Relaxed structures from a DFT study of a free-standing (-101) film of 16 cation layers cut from monoclinic (P21/c) ZrO2; bare

They can include metastable forms, forms that only their symmetry keeps from distorting, and reference structures, such as a clean host or a free molecule. Many lattices were held, and may come from another functional. Learned potentials proposed many of the starting structures, and made any amorphous part.

A film (64 O and 32 Zr atoms), relaxed in r2SCAN+rVV10:
96
Lattice="5.2336 0 0 0 6.7597 0 0 0 45.1" pbc="T T F"
O 2.68 4.58 7.024
O 1.329 0.914 7.676
O 3.814 1.226 7.953
Zr 2.431 2.816 7.974
Zr 2.634 6.239 8.125
O 0.532 3.087 8.7
Zr 0.095 1.039 9.427
O 3.099 3.633 9.6
O 1.184 5.83 9.559
O 3.934 6.158 9.783
Zr 5.02 4.281 10.148
O 1.953 1.254 10.529
O 4.689 2.225 10.964
Zr 2.39 6.084 11.461
O 1.322 4.135 11.599
Zr 2.828 2.59 11.842
O 3.859 4.593 11.931
O 0.734 6.341 12.623
O 3.33 0.618 12.675
Zr 0.194 4.334 13.447
O 1.283 2.373 13.498
O 3.973 2.819 13.781
Zr 5.016 0.885 13.889
O 1.836 4.599 14.649
O 4.46 5.677 14.64
Zr 2.416 2.607 15.342
O 1.35 0.638 15.474
O 3.879 1.108 15.757
Zr 2.834 5.894 15.891
O 0.808 2.845 16.623
O 3.429 3.918 16.571
Zr 0.219 0.872 17.326
O 1.271 5.651 17.465
O 3.979 6.122 17.732
Zr 5.022 4.141 17.856
O 4.43 2.173 18.546
O 1.81 1.094 18.619
Zr 2.408 5.882 19.312
O 1.359 3.9 19.445
O 3.885 4.373 19.706
Zr 2.84 2.393 19.839
O 3.441 0.425 20.522
O 0.824 6.101 20.61
Zr 0.222 4.13 21.291
O 1.271 2.149 21.427
O 3.976 2.623 21.687
Zr 5.023 0.642 21.823
O 4.418 5.433 22.502
O 1.801 4.349 22.595
Zr 2.405 2.379 23.274
O 1.358 0.398 23.41
O 3.886 0.872 23.67
Zr 2.838 5.651 23.806
O 3.441 3.68 24.486
O 0.822 2.596 24.574
Zr 0.221 0.628 25.258
O 1.266 5.408 25.391
O 3.973 5.881 25.653
Zr 5.022 3.899 25.785
O 4.423 1.927 26.477
O 1.808 0.846 26.554
Zr 2.402 5.638 27.241
O 1.359 3.656 27.365
O 3.885 4.128 27.633
Zr 2.833 2.147 27.772
O 3.424 0.173 28.472
O 0.81 5.858 28.527
Zr 0.215 3.882 29.206
O 1.259 1.909 29.341
O 3.964 2.38 29.624
Zr 5.029 0.409 29.756
O 4.449 5.178 30.449
O 1.838 4.1 30.461
Zr 2.397 2.132 31.209
O 1.353 0.198 31.317
O 3.897 0.643 31.6
Zr 2.807 5.442 31.652
O 0.711 2.398 32.424
O 3.35 3.435 32.474
O 1.24 5.185 33.169
Zr 0.209 0.427 33.256
O 3.935 5.643 33.499
Zr 5.005 3.695 33.638
O 2.069 0.793 34.137
O 4.568 1.765 34.57
Zr 2.401 5.5 34.952
O 1.316 3.621 35.315
O 3.799 3.95 35.539
O 0.479 6.145 35.499
Zr 2.711 1.981 35.672
O 3.148 6.694 36.4
Zr 0.016 3.543 36.973
Zr 5.048 0.205 37.126
O 1.195 1.795 37.145
O 3.945 2.108 37.423
O 0.064 5.201 38.076
